Relaxed structures from a DFT study of these cases:
- a single Ir adatom on bare MgO(100)
- a 2-atom Ir cluster on bare MgO(100)
- a 3-atom Ir cluster on bare MgO(100)
- a 4-atom Ir cluster on bare MgO(100)
- a 5-atom Ir cluster on bare MgO(100)
- a 6-atom Ir cluster on bare MgO(100)

They can include metastable forms and reference structures, such as a clean host or a free molecule. Learned potentials proposed many of the starting structures, and made any amorphous part.

A slab (Ir6Mg48O48, net moment 2 μB), relaxed in r2SCAN+rVV10 with the first 32 atoms held:
102
Lattice="11.8655 0 0 0 11.8655 0 0 0 22.7" pbc="T T F"
O 1.465 1.476 2
O 4.431 1.476 2
O 7.398 1.476 2
O 10.364 1.476 2
Mg 2.948 2.96 2.04
Mg 5.915 2.96 2.04
Mg 8.881 2.96 2.04
Mg 11.847 2.96 2.04
O 1.465 4.443 2
O 4.431 4.443 2
O 7.398 4.443 2
O 10.364 4.443 2
Mg 2.948 5.926 2.04
Mg 5.915 5.926 2.04
Mg 8.881 5.926 2.04
Mg 11.847 5.926 2.04
O 1.465 7.409 2
O 4.431 7.409 2
O 7.398 7.409 2
O 10.364 7.409 2
Mg 2.948 8.892 2.04
Mg 5.915 8.892 2.04
Mg 8.881 8.892 2.04
Mg 11.847 8.892 2.04
O 1.465 10.376 2
O 4.431 10.376 2
O 7.398 10.376 2
O 10.364 10.376 2
Mg 2.948 11.859 2.04
Mg 5.915 11.859 2.04
Mg 8.881 11.859 2.04
Mg 11.847 11.859 2.04
O 2.986 0.012 4.116
Mg 1.467 1.479 4.091
Mg 4.425 1.474 4.056
Mg 7.397 1.478 4.144
Mg 10.371 1.481 4.131
O 2.98 2.952 4.128
O 8.869 2.96 4.117
O 11.842 2.97 4.103
Mg 1.457 4.447 4.113
Mg 4.429 4.44 4.133
Mg 7.399 4.445 4.126
Mg 10.37 4.441 4.12
O 2.955 5.918 4.108
O 5.917 5.92 4.121
O 8.879 5.933 4.121
O 11.841 5.934 4.108
Mg 1.474 7.406 4.113
Mg 4.426 7.411 4.12
Mg 7.397 7.406 4.126
Mg 10.366 7.412 4.133
O 2.953 8.882 4.103
O 5.926 8.892 4.117
O 11.815 8.9 4.128
Mg 1.463 10.373 4.091
Mg 4.424 10.371 4.131
Mg 7.399 10.374 4.144
Mg 10.37 10.378 4.056
O 11.809 11.84 4.115
O 5.904 0.017 4.155
O 5.895 2.936 4.157
O 8.9 8.916 4.157
O 8.892 11.835 4.155
O 1.486 1.488 6.057
O 1.443 10.364 6.057
O 10.35 1.484 6.208
Mg 2.852 3.016 6.232
Mg 8.9 2.971 6.204
Mg 11.861 2.953 6.247
O 4.428 4.431 6.242
O 10.364 4.448 6.231
O 1.451 4.479 6.195
O 7.405 4.451 6.241
Mg 2.951 5.934 6.195
Mg 5.908 5.931 6.208
Mg 8.887 5.921 6.208
Mg 11.845 5.918 6.195
O 1.48 7.372 6.195
O 4.432 7.404 6.231
O 7.391 7.401 6.241
O 10.368 7.421 6.242
Mg 0.078 8.835 6.233
Mg 2.935 8.899 6.246
Mg 5.895 8.88 6.205
O 4.445 10.368 6.208
Mg 8.853 0.044 6.261
Mg 0.058 0.075 6.255
O 7.395 1.484 6.25
Mg 5.957 3.002 6.261
Mg 8.838 8.851 6.261
O 7.4 10.367 6.25
Mg 2.872 11.777 6.254
Mg 5.943 11.808 6.261
O 4.518 1.473 6.624
O 10.276 10.38 6.625
Ir 3.576 1.485 8.451
Ir 11.215 10.368 8.452
Ir 1.543 2.581 9.032
Ir 1.383 9.273 9.034
Ir 0.428 0.528 9.066
Ir 2.5 11.325 9.066

A slab (Ir6Mg48O48, net moment 4 μB), relaxed in r2SCAN+rVV10 with the first 32 atoms held:
102
Lattice="11.8655 0 0 0 11.8655 0 0 0 22.7" pbc="T T F"
O 1.465 1.476 2
O 4.431 1.476 2
O 7.398 1.476 2
O 10.364 1.476 2
Mg 2.948 2.96 2.04
Mg 5.915 2.96 2.04
Mg 8.881 2.96 2.04
Mg 11.847 2.96 2.04
O 1.465 4.443 2
O 4.431 4.443 2
O 7.398 4.443 2
O 10.364 4.443 2
Mg 2.948 5.926 2.04
Mg 5.915 5.926 2.04
Mg 8.881 5.926 2.04
Mg 11.847 5.926 2.04
O 1.465 7.409 2
O 4.431 7.409 2
O 7.398 7.409 2
O 10.364 7.409 2
Mg 2.948 8.892 2.04
Mg 5.915 8.892 2.04
Mg 8.881 8.892 2.04
Mg 11.847 8.892 2.04
O 1.465 10.376 2
O 4.431 10.376 2
O 7.398 10.376 2
O 10.364 10.376 2
Mg 2.948 11.859 2.04
Mg 5.915 11.859 2.04
Mg 8.881 11.859 2.04
Mg 11.847 11.859 2.04
Mg 1.46 1.471 4.117
Mg 4.436 1.472 4.117
Mg 7.402 1.474 4.115
Mg 10.361 1.474 4.115
O 2.948 2.963 4.123
O 5.914 2.959 4.119
O 8.881 2.957 4.112
O 11.848 2.959 4.119
Mg 1.454 4.426 4.102
Mg 4.442 4.426 4.102
Mg 7.399 4.44 4.123
Mg 10.362 4.44 4.123
O 2.948 5.926 4.139
O 5.899 5.926 4.142
O 8.881 5.926 4.113
O 11.863 5.926 4.142
Mg 1.453 7.425 4.102
Mg 4.442 7.426 4.102
Mg 7.399 7.412 4.123
Mg 10.362 7.413 4.123
O 2.948 8.889 4.123
O 5.914 8.893 4.119
O 8.881 8.895 4.112
O 11.848 8.893 4.119
Mg 1.459 10.38 4.117
Mg 4.436 10.381 4.117
Mg 7.401 10.378 4.116
Mg 10.361 10.378 4.116
O 2.948 11.859 4.112
O 5.919 11.859 4.112
O 8.881 11.859 4.113
O 11.843 11.858 4.111
O 1.457 1.458 6.219
O 4.439 1.458 6.219
O 7.404 1.47 6.227
O 10.358 1.469 6.227
Mg 2.949 2.865 6.233
Mg 5.949 2.923 6.229
Mg 11.814 2.921 6.229
Mg 8.881 2.958 6.2
O 1.453 4.376 6.207
O 4.444 4.377 6.207
O 7.409 4.435 6.217
O 10.353 4.435 6.217
Mg 2.948 5.927 6.162
Mg 8.881 5.925 6.204
O 7.408 7.417 6.217
O 10.353 7.417 6.217
O 1.453 7.475 6.207
O 4.443 7.476 6.207
Mg 5.948 8.931 6.229
Mg 8.881 8.893 6.2
Mg 11.814 8.93 6.229
Mg 2.948 8.987 6.232
O 1.457 10.394 6.219
O 4.439 10.394 6.219
O 7.404 10.382 6.227
O 10.358 10.383 6.227
Mg 2.948 11.859 6.198
Mg 5.917 11.859 6.198
Mg 8.882 11.858 6.2
Mg 11.844 11.859 6.198
Mg 5.989 5.926 6.264
Mg 11.771 5.926 6.263
Ir 1.714 4.712 8.364
Ir 4.182 4.712 8.364
Ir 1.712 7.14 8.364
Ir 4.181 7.14 8.365
Ir 1.77 5.926 10.448
Ir 4.133 5.926 10.449

A slab (Ir6Mg48O48), relaxed in r2SCAN+rVV10 with the first 32 atoms held:
102
Lattice="11.8655 0 0 0 11.8655 0 0 0 22.7" pbc="T T F"
O 1.465 1.476 2
O 4.431 1.476 2
O 7.398 1.476 2
O 10.364 1.476 2
Mg 2.948 2.96 2.04
Mg 5.915 2.96 2.04
Mg 8.881 2.96 2.04
Mg 11.847 2.96 2.04
O 1.465 4.443 2
O 4.431 4.443 2
O 7.398 4.443 2
O 10.364 4.443 2
Mg 2.948 5.926 2.04
Mg 5.915 5.926 2.04
Mg 8.881 5.926 2.04
Mg 11.847 5.926 2.04
O 1.465 7.409 2
O 4.431 7.409 2
O 7.398 7.409 2
O 10.364 7.409 2
Mg 2.948 8.892 2.04
Mg 5.915 8.892 2.04
Mg 8.881 8.892 2.04
Mg 11.847 8.892 2.04
O 1.465 10.376 2
O 4.431 10.376 2
O 7.398 10.376 2
O 10.364 10.376 2
Mg 2.948 11.859 2.04
Mg 5.915 11.859 2.04
Mg 8.881 11.859 2.04
Mg 11.847 11.859 2.04
O 2.941 0.015 4.134
O 8.872 0.004 4.105
O 11.857 0.022 4.135
Mg 1.46 1.466 4.079
Mg 4.433 1.47 4.125
Mg 7.395 1.475 4.114
Mg 10.364 1.472 4.137
O 2.929 2.949 4.144
O 5.911 2.963 4.115
O 8.882 2.963 4.118
O 11.862 2.952 4.148
Mg 1.465 4.443 4.141
Mg 4.441 4.445 4.119
Mg 7.398 4.443 4.119
Mg 10.354 4.442 4.119
O 0.001 5.935 4.141
O 2.935 5.933 4.147
O 5.914 5.922 4.118
O 8.884 5.922 4.114
Mg 1.47 7.42 4.086
Mg 4.432 7.414 4.137
Mg 7.401 7.411 4.114
Mg 10.363 7.416 4.126
O 2.941 8.866 4.134
O 5.922 8.882 4.106
O 8.879 8.889 4.11
O 11.853 8.872 4.134
Mg 1.464 10.373 4.12
Mg 4.441 10.362 4.107
Mg 7.398 10.375 4.12
Mg 10.354 10.387 4.108
O 5.915 11.862 4.111
O 1.467 10.374 6.101
Mg 8.863 0 6.199
O 4.428 1.491 6.217
O 7.391 1.479 6.23
O 10.353 1.49 6.238
Mg 2.992 3.005 6.221
Mg 5.927 2.956 6.204
Mg 8.864 2.956 6.208
Mg 11.786 3.003 6.244
O 1.465 4.443 6.24
O 4.451 4.439 6.24
O 7.398 4.443 6.234
O 10.345 4.446 6.238
Mg 3.007 5.886 6.246
Mg 5.932 5.931 6.208
Mg 8.87 5.931 6.203
Mg 11.806 5.885 6.216
O 4.444 7.397 6.238
O 7.405 7.407 6.231
O 10.368 7.392 6.21
Mg 5.934 8.883 6.2
Mg 8.873 8.899 6.217
O 4.493 10.347 6.158
O 7.397 10.375 6.232
O 10.301 10.405 6.151
Mg 3.026 11.753 6.241
Mg 5.925 11.852 6.212
Mg 2.998 8.94 6.312
Mg 11.758 9 6.259
Mg 11.793 11.805 6.309
O 1.419 1.578 6.493
O 1.515 7.311 6.474
Ir 1.805 1.019 8.413
Ir 1.088 7.883 8.398
Ir 3.719 11.608 8.943
Ir 11.062 9.115 9.093
Ir 2.424 9.678 9.142
Ir 0.489 11.058 9.096

A slab (Ir6Mg48O48, net moment 2 μB), relaxed in r2SCAN+rVV10 with the first 32 atoms held:
102
Lattice="11.8655 0 0 0 11.8655 0 0 0 22.7" pbc="T T F"
O 1.465 1.476 2
O 4.431 1.476 2
O 7.398 1.476 2
O 10.364 1.476 2
Mg 2.948 2.96 2.04
Mg 5.915 2.96 2.04
Mg 8.881 2.96 2.04
Mg 11.847 2.96 2.04
O 1.465 4.443 2
O 4.431 4.443 2
O 7.398 4.443 2
O 10.364 4.443 2
Mg 2.948 5.926 2.04
Mg 5.915 5.926 2.04
Mg 8.881 5.926 2.04
Mg 11.847 5.926 2.04
O 1.465 7.409 2
O 4.431 7.409 2
O 7.398 7.409 2
O 10.364 7.409 2
Mg 2.948 8.892 2.04
Mg 5.915 8.892 2.04
Mg 8.881 8.892 2.04
Mg 11.847 8.892 2.04
O 1.465 10.376 2
O 4.431 10.376 2
O 7.398 10.376 2
O 10.364 10.376 2
Mg 2.948 11.859 2.04
Mg 5.915 11.859 2.04
Mg 8.881 11.859 2.04
Mg 11.847 11.859 2.04
Mg 1.468 1.474 4.127
Mg 4.435 1.473 4.119
Mg 7.397 1.474 4.12
Mg 10.358 1.474 4.126
O 2.948 2.961 4.125
O 5.914 2.955 4.114
O 8.88 2.959 4.122
O 11.849 2.975 4.143
Mg 1.48 4.431 4.104
Mg 4.438 4.437 4.121
Mg 7.394 4.436 4.121
Mg 10.345 4.43 4.103
O 2.942 5.926 4.132
O 5.914 5.926 4.114
O 8.883 5.926 4.123
O 11.851 5.926 4.142
Mg 1.48 7.421 4.104
Mg 4.438 7.415 4.121
Mg 7.394 7.416 4.121
Mg 10.345 7.422 4.103
O 2.948 8.891 4.125
O 5.914 8.897 4.114
O 8.88 8.893 4.122
O 11.849 8.877 4.143
Mg 1.468 10.378 4.127
Mg 4.435 10.379 4.119
Mg 7.397 10.378 4.12
Mg 10.358 10.378 4.126
O 2.951 11.859 4.118
O 5.915 11.859 4.117
O 8.877 11.859 4.115
O 11.848 11.859 4.117
O 1.472 1.469 6.228
O 4.439 1.469 6.235
O 7.391 1.47 6.235
O 10.356 1.464 6.22
Mg 2.991 2.923 6.24
Mg 5.918 2.955 6.207
O 1.529 4.424 6.225
O 4.452 4.434 6.223
O 7.38 4.436 6.224
O 10.3 4.433 6.194
Mg 3.052 5.926 6.238
Mg 5.919 5.926 6.207
Mg 8.79 5.926 6.232
Mg 11.831 5.926 6.164
O 1.53 7.428 6.225
O 4.452 7.417 6.223
O 7.38 7.416 6.224
O 10.3 7.419 6.194
Mg 2.991 8.928 6.24
Mg 5.918 8.897 6.207
O 1.472 10.383 6.228
O 4.439 10.383 6.235
O 7.391 10.382 6.235
O 10.356 10.389 6.22
Mg 2.951 11.859 6.21
Mg 5.916 11.859 6.208
Mg 8.878 11.859 6.208
Mg 11.846 11.859 6.21
Mg 8.847 2.928 6.252
Mg 11.836 2.881 6.263
Mg 8.847 8.924 6.253
Mg 11.836 8.971 6.263
Ir 1.204 4.705 8.348
Ir 10.617 4.678 8.347
Ir 1.204 7.146 8.348
Ir 10.617 7.174 8.347
Ir 11.845 4.749 10.42
Ir 11.845 7.102 10.42

A slab (Ir6Mg48O48), relaxed in r2SCAN+rVV10 with the first 32 atoms held:
102
Lattice="11.8655 0 0 0 11.8655 0 0 0 22.7" pbc="T T F"
O 1.465 1.476 2
O 4.431 1.476 2
O 7.398 1.476 2
O 10.364 1.476 2
Mg 2.948 2.96 2.04
Mg 5.915 2.96 2.04
Mg 8.881 2.96 2.04
Mg 11.847 2.96 2.04
O 1.465 4.443 2
O 4.431 4.443 2
O 7.398 4.443 2
O 10.364 4.443 2
Mg 2.948 5.926 2.04
Mg 5.915 5.926 2.04
Mg 8.881 5.926 2.04
Mg 11.847 5.926 2.04
O 1.465 7.409 2
O 4.431 7.409 2
O 7.398 7.409 2
O 10.364 7.409 2
Mg 2.948 8.892 2.04
Mg 5.915 8.892 2.04
Mg 8.881 8.892 2.04
Mg 11.847 8.892 2.04
O 1.465 10.376 2
O 4.431 10.376 2
O 7.398 10.376 2
O 10.364 10.376 2
Mg 2.948 11.859 2.04
Mg 5.915 11.859 2.04
Mg 8.881 11.859 2.04
Mg 11.847 11.859 2.04
Mg 1.468 1.474 4.126
Mg 4.436 1.471 4.117
Mg 7.396 1.473 4.119
Mg 10.359 1.474 4.127
O 2.947 2.961 4.125
O 5.914 2.954 4.113
O 8.881 2.959 4.122
O 11.85 2.977 4.147
Mg 1.481 4.433 4.106
Mg 4.438 4.439 4.119
Mg 7.394 4.438 4.12
Mg 10.344 4.433 4.103
O 2.941 5.924 4.134
O 5.913 5.925 4.113
O 8.883 5.925 4.123
O 11.852 5.924 4.141
Mg 1.483 7.421 4.105
Mg 4.437 7.415 4.121
Mg 7.395 7.416 4.122
Mg 10.342 7.421 4.102
O 2.948 8.891 4.124
O 5.914 8.897 4.114
O 8.88 8.894 4.123
O 11.849 8.878 4.142
Mg 1.47 10.377 4.126
Mg 4.435 10.377 4.119
Mg 7.398 10.376 4.122
Mg 10.357 10.377 4.126
O 2.95 11.86 4.118
O 5.915 11.858 4.117
O 8.878 11.86 4.116
O 11.849 11.86 4.117
O 1.473 1.472 6.232
O 4.439 1.468 6.234
O 7.392 1.469 6.235
O 10.357 1.467 6.225
Mg 2.996 2.922 6.228
Mg 8.842 2.928 6.242
Mg 5.918 2.955 6.205
O 1.53 4.422 6.241
O 4.451 4.432 6.221
O 7.378 4.433 6.219
O 10.301 4.43 6.203
Mg 5.918 5.926 6.205
Mg 8.781 5.926 6.246
Mg 11.833 5.932 6.161
O 1.527 7.427 6.219
O 4.453 7.417 6.22
O 7.376 7.414 6.219
O 10.302 7.418 6.187
Mg 2.993 8.925 6.248
Mg 5.918 8.895 6.207
O 1.473 10.384 6.228
O 4.439 10.382 6.236
O 7.392 10.382 6.237
O 10.358 10.39 6.22
Mg 2.952 11.857 6.209
Mg 5.917 11.857 6.208
Mg 8.878 11.857 6.209
Mg 11.846 11.859 6.211
Mg 11.838 2.884 6.262
Mg 3.056 5.927 6.252
Mg 8.846 8.92 6.268
Mg 11.838 8.975 6.252
Ir 1.195 7.17 8.342
Ir 10.596 7.189 8.336
Ir 10.596 4.727 8.351
Ir 1.207 4.751 8.361
Ir 11.831 4.803 10.427
Ir 11.824 7.155 10.411

A slab (Ir6Mg48O48), relaxed in PBEsol with the first 32 atoms held:
102
Lattice="11.8655 0 0 0 11.8655 0 0 0 22.7" pbc="T T F"
O 1.465 1.476 2
O 4.431 1.476 2
O 7.398 1.476 2
O 10.364 1.476 2
Mg 2.948 2.96 2.04
Mg 5.915 2.96 2.04
Mg 8.881 2.96 2.04
Mg 11.847 2.96 2.04
O 1.465 4.443 2
O 4.431 4.443 2
O 7.398 4.443 2
O 10.364 4.443 2
Mg 2.948 5.926 2.04
Mg 5.915 5.926 2.04
Mg 8.881 5.926 2.04
Mg 11.847 5.926 2.04
O 1.465 7.409 2
O 4.431 7.409 2
O 7.398 7.409 2
O 10.364 7.409 2
Mg 2.948 8.892 2.04
Mg 5.915 8.892 2.04
Mg 8.881 8.892 2.04
Mg 11.847 8.892 2.04
O 1.465 10.376 2
O 4.431 10.376 2
O 7.398 10.376 2
O 10.364 10.376 2
Mg 2.948 11.859 2.04
Mg 5.915 11.859 2.04
Mg 8.881 11.859 2.04
Mg 11.847 11.859 2.04
O 8.873 0.005 4.116
O 11.858 0.025 4.15
Mg 1.46 1.465 4.083
Mg 4.433 1.469 4.142
Mg 7.395 1.475 4.126
O 5.91 2.963 4.127
O 8.883 2.964 4.13
Mg 4.44 4.444 4.134
Mg 7.398 4.443 4.132
Mg 10.355 4.442 4.134
O 5.913 5.922 4.13
O 8.885 5.922 4.127
Mg 1.469 7.421 4.09
Mg 7.402 7.411 4.127
Mg 10.363 7.418 4.143
O 5.923 8.881 4.116
O 8.88 8.888 4.123
Mg 1.464 10.374 4.136
Mg 4.44 10.363 4.124
Mg 7.399 10.375 4.135
Mg 10.356 10.386 4.125
O 5.915 11.863 4.123
O 2.94 0.018 4.154
Mg 10.363 1.472 4.152
O 2.927 2.947 4.16
O 11.864 2.95 4.165
Mg 1.465 4.443 4.158
O 0.002 5.937 4.158
O 2.932 5.934 4.164
Mg 4.432 7.414 4.153
O 2.939 8.863 4.15
O 11.855 8.869 4.152
O 1.464 10.378 6.121
Mg 8.861 0.002 6.222
O 4.428 1.495 6.245
Mg 5.928 2.956 6.227
Mg 8.863 2.956 6.23
Mg 5.933 5.929 6.231
Mg 8.869 5.93 6.227
Mg 11.803 5.883 6.249
O 10.367 7.391 6.243
Mg 5.936 8.882 6.222
Mg 8.874 8.899 6.246
O 4.502 10.345 6.181
O 10.295 10.407 6.178
Mg 5.924 11.853 6.241
O 7.391 1.48 6.258
O 10.352 1.493 6.263
Mg 2.993 3.004 6.252
Mg 11.782 3.006 6.275
O 1.465 4.441 6.267
O 4.454 4.438 6.27
O 7.398 4.443 6.261
O 10.342 4.447 6.269
Mg 3.012 5.881 6.277
O 4.445 7.393 6.264
O 7.405 7.405 6.259
Mg 11.759 9.002 6.306
O 7.399 10.376 6.261
Mg 3.03 11.75 6.295
Mg 11.791 11.805 6.348
Mg 3.001 8.944 6.352
O 1.417 1.595 6.577
O 1.513 7.29 6.556
Ir 1.786 1.022 8.475
Ir 1.121 7.86 8.459
Ir 3.707 11.631 9.016
Ir 11.074 9.102 9.069
Ir 2.436 9.684 9.089
Ir 0.485 11.047 9.084

A slab (Ir6Mg48O48), relaxed in rev-vdW-DF2 with the first 32 atoms held:
102
Lattice="11.8655 0 0 0 11.8655 0 0 0 22.7" pbc="T T F"
O 1.465 1.476 2
O 4.431 1.476 2
O 7.398 1.476 2
O 10.364 1.476 2
Mg 2.948 2.96 2.04
Mg 5.915 2.96 2.04
Mg 8.881 2.96 2.04
Mg 11.847 2.96 2.04
O 1.465 4.443 2
O 4.431 4.443 2
O 7.398 4.443 2
O 10.364 4.443 2
Mg 2.948 5.926 2.04
Mg 5.915 5.926 2.04
Mg 8.881 5.926 2.04
Mg 11.847 5.926 2.04
O 1.465 7.409 2
O 4.431 7.409 2
O 7.398 7.409 2
O 10.364 7.409 2
Mg 2.948 8.892 2.04
Mg 5.915 8.892 2.04
Mg 8.881 8.892 2.04
Mg 11.847 8.892 2.04
O 1.465 10.376 2
O 4.431 10.376 2
O 7.398 10.376 2
O 10.364 10.376 2
Mg 2.948 11.859 2.04
Mg 5.915 11.859 2.04
Mg 8.881 11.859 2.04
Mg 11.847 11.859 2.04
O 8.874 0.004 4.134
Mg 1.461 1.465 4.095
Mg 7.395 1.475 4.143
O 5.91 2.963 4.144
O 8.883 2.963 4.148
Mg 7.398 4.443 4.149
Mg 10.356 4.442 4.15
O 5.913 5.922 4.148
O 8.885 5.922 4.144
Mg 1.468 7.422 4.102
Mg 7.401 7.411 4.143
O 5.922 8.882 4.134
O 8.879 8.889 4.139
Mg 4.437 10.364 4.143
Mg 10.359 10.385 4.143
O 5.916 11.862 4.139
O 2.939 0.017 4.169
O 11.858 0.023 4.165
Mg 4.433 1.468 4.158
Mg 10.364 1.471 4.169
O 2.927 2.948 4.177
O 11.864 2.95 4.182
Mg 1.465 4.443 4.173
Mg 4.439 4.445 4.15
O 0.001 5.936 4.175
O 2.932 5.935 4.182
Mg 4.431 7.415 4.17
Mg 10.363 7.418 4.158
O 2.938 8.864 4.166
O 11.856 8.87 4.166
Mg 1.464 10.375 4.159
Mg 7.399 10.375 4.15
O 4.492 10.348 6.21
O 1.464 10.378 6.159
O 10.305 10.402 6.208
Mg 8.864 0 6.258
O 4.426 1.492 6.27
O 7.391 1.479 6.288
O 10.356 1.489 6.294
Mg 2.99 3.001 6.283
Mg 5.926 2.956 6.264
Mg 8.864 2.956 6.269
Mg 11.788 3.002 6.309
O 1.465 4.441 6.295
O 4.451 4.439 6.301
O 7.398 4.443 6.292
O 10.344 4.447 6.299
Mg 3.006 5.885 6.312
Mg 5.931 5.93 6.27
Mg 8.87 5.931 6.264
Mg 11.806 5.886 6.28
O 4.44 7.396 6.295
O 7.405 7.407 6.289
O 10.369 7.394 6.267
Mg 5.933 8.884 6.258
Mg 8.875 8.898 6.28
Mg 11.765 8.993 6.339
O 7.399 10.376 6.291
Mg 3.026 11.76 6.332
Mg 5.923 11.853 6.275
Mg 2.997 8.943 6.388
Mg 11.796 11.807 6.384
O 1.423 1.578 6.605
O 1.506 7.307 6.586
Ir 1.798 1.032 8.544
Ir 1.102 7.853 8.528
Ir 3.725 11.632 9.122
Ir 11.049 9.103 9.172
Ir 2.439 9.676 9.174
Ir 0.473 11.059 9.169

A slab (Ir6Mg48O48), relaxed in PBEsol with the first 32 atoms held:
102
Lattice="11.8655 0 0 0 11.8655 0 0 0 22.7" pbc="T T F"
O 1.465 1.476 2
O 4.431 1.476 2
O 7.398 1.476 2
O 10.364 1.476 2
Mg 2.948 2.96 2.04
Mg 5.915 2.96 2.04
Mg 8.881 2.96 2.04
Mg 11.847 2.96 2.04
O 1.465 4.443 2
O 4.431 4.443 2
O 7.398 4.443 2
O 10.364 4.443 2
Mg 2.948 5.926 2.04
Mg 5.915 5.926 2.04
Mg 8.881 5.926 2.04
Mg 11.847 5.926 2.04
O 1.465 7.409 2
O 4.431 7.409 2
O 7.398 7.409 2
O 10.364 7.409 2
Mg 2.948 8.892 2.04
Mg 5.915 8.892 2.04
Mg 8.881 8.892 2.04
Mg 11.847 8.892 2.04
O 1.465 10.376 2
O 4.431 10.376 2
O 7.398 10.376 2
O 10.364 10.376 2
Mg 2.948 11.859 2.04
Mg 5.915 11.859 2.04
Mg 8.881 11.859 2.04
Mg 11.847 11.859 2.04
Mg 1.473 1.474 4.141
Mg 4.434 1.474 4.134
Mg 7.396 1.474 4.135
Mg 10.356 1.474 4.142
O 2.947 2.959 4.14
O 5.915 2.952 4.123
O 8.882 2.959 4.138
Mg 1.487 4.43 4.112
Mg 4.437 4.437 4.136
Mg 7.392 4.436 4.136
Mg 10.342 4.429 4.113
O 2.938 5.926 4.15
O 5.915 5.926 4.12
O 8.89 5.926 4.15
Mg 1.487 7.423 4.113
Mg 4.437 7.416 4.136
Mg 7.392 7.416 4.136
Mg 10.341 7.424 4.114
O 2.947 8.892 4.139
O 5.914 8.9 4.124
O 8.882 8.893 4.138
Mg 1.474 10.378 4.141
Mg 4.434 10.377 4.134
Mg 7.396 10.377 4.135
Mg 10.355 10.378 4.141
O 2.951 11.858 4.13
O 5.915 11.859 4.13
O 8.878 11.859 4.131
O 11.847 11.859 4.133
O 11.848 2.977 4.157
O 11.848 5.926 4.157
O 11.847 8.876 4.157
Mg 5.915 2.954 6.229
O 1.524 4.411 6.246
O 4.46 4.432 6.238
O 7.369 4.432 6.239
O 10.307 4.412 6.244
Mg 5.914 5.926 6.226
Mg 11.846 5.927 6.175
O 1.523 7.441 6.244
O 4.459 7.42 6.239
O 7.37 7.42 6.239
O 10.306 7.441 6.242
Mg 5.914 8.898 6.229
Mg 2.955 11.859 6.235
Mg 5.914 11.859 6.234
Mg 8.874 11.859 6.235
Mg 11.848 11.859 6.237
O 1.474 1.464 6.256
O 4.441 1.467 6.264
O 7.389 1.468 6.265
O 10.356 1.465 6.257
Mg 2.999 2.926 6.291
Mg 8.83 2.927 6.297
Mg 11.848 2.865 6.274
Mg 3.075 5.925 6.295
Mg 8.752 5.926 6.293
Mg 2.999 8.925 6.295
Mg 8.83 8.925 6.3
Mg 11.848 8.988 6.273
O 1.474 10.387 6.257
O 4.44 10.384 6.264
O 7.389 10.384 6.265
O 10.356 10.387 6.257
Ir 1.243 4.732 8.326
Ir 10.582 4.733 8.326
Ir 1.244 7.123 8.325
Ir 10.583 7.124 8.324
Ir 11.845 7.1 10.349
Ir 11.842 4.755 10.35

A slab (Ir6Mg48O48), relaxed in rev-vdW-DF2 with the first 32 atoms held:
102
Lattice="11.8655 0 0 0 11.8655 0 0 0 22.7" pbc="T T F"
O 1.465 1.476 2
O 4.431 1.476 2
O 7.398 1.476 2
O 10.364 1.476 2
Mg 2.948 2.96 2.04
Mg 5.915 2.96 2.04
Mg 8.881 2.96 2.04
Mg 11.847 2.96 2.04
O 1.465 4.443 2
O 4.431 4.443 2
O 7.398 4.443 2
O 10.364 4.443 2
Mg 2.948 5.926 2.04
Mg 5.915 5.926 2.04
Mg 8.881 5.926 2.04
Mg 11.847 5.926 2.04
O 1.465 7.409 2
O 4.431 7.409 2
O 7.398 7.409 2
O 10.364 7.409 2
Mg 2.948 8.892 2.04
Mg 5.915 8.892 2.04
Mg 8.881 8.892 2.04
Mg 11.847 8.892 2.04
O 1.465 10.376 2
O 4.431 10.376 2
O 7.398 10.376 2
O 10.364 10.376 2
Mg 2.948 11.859 2.04
Mg 5.915 11.859 2.04
Mg 8.881 11.859 2.04
Mg 11.847 11.859 2.04
Mg 4.435 1.473 4.15
O 5.915 2.952 4.139
Mg 1.484 4.431 4.128
Mg 10.344 4.43 4.129
O 5.914 5.926 4.136
Mg 1.485 7.422 4.129
Mg 10.342 7.423 4.13
O 5.914 8.9 4.14
O 2.951 11.858 4.147
O 5.915 11.858 4.146
O 8.879 11.859 4.148
O 11.847 11.859 4.15
Mg 1.472 1.473 4.157
Mg 7.396 1.474 4.151
Mg 10.356 1.474 4.158
O 2.946 2.96 4.157
O 8.883 2.96 4.155
O 11.848 2.977 4.174
Mg 4.438 4.437 4.152
Mg 7.392 4.436 4.152
O 2.937 5.925 4.165
O 8.891 5.926 4.165
O 11.848 5.926 4.178
Mg 4.437 7.416 4.152
Mg 7.392 7.416 4.152
O 2.946 8.892 4.155
O 8.883 8.893 4.154
O 11.847 8.875 4.174
Mg 1.473 10.378 4.157
Mg 4.434 10.377 4.151
Mg 7.396 10.377 4.151
Mg 10.355 10.378 4.158
Mg 11.845 5.927 6.213
O 1.473 1.467 6.285
O 4.44 1.467 6.292
O 7.389 1.468 6.294
O 10.357 1.468 6.287
Mg 2.998 2.926 6.32
Mg 8.833 2.929 6.33
Mg 11.849 2.874 6.307
Mg 5.915 2.955 6.266
O 1.518 4.417 6.282
O 4.456 4.432 6.265
O 7.373 4.432 6.266
O 10.313 4.419 6.278
Mg 3.066 5.925 6.322
Mg 5.915 5.926 6.263
Mg 8.762 5.926 6.32
O 1.517 7.434 6.278
O 4.456 7.419 6.266
O 7.373 7.42 6.266
O 10.312 7.434 6.274
Mg 2.997 8.924 6.328
Mg 5.914 8.897 6.266
Mg 8.832 8.923 6.335
Mg 11.847 8.98 6.305
O 1.473 10.384 6.285
O 4.439 10.384 6.293
O 7.389 10.384 6.294
O 10.356 10.384 6.286
Mg 2.955 11.858 6.272
Mg 5.915 11.859 6.272
Mg 8.874 11.859 6.273
Mg 11.848 11.859 6.274
Ir 1.25 4.726 8.4
Ir 10.57 4.726 8.397
Ir 1.252 7.133 8.397
Ir 10.571 7.135 8.394
Ir 11.838 4.754 10.439
Ir 11.842 7.117 10.436
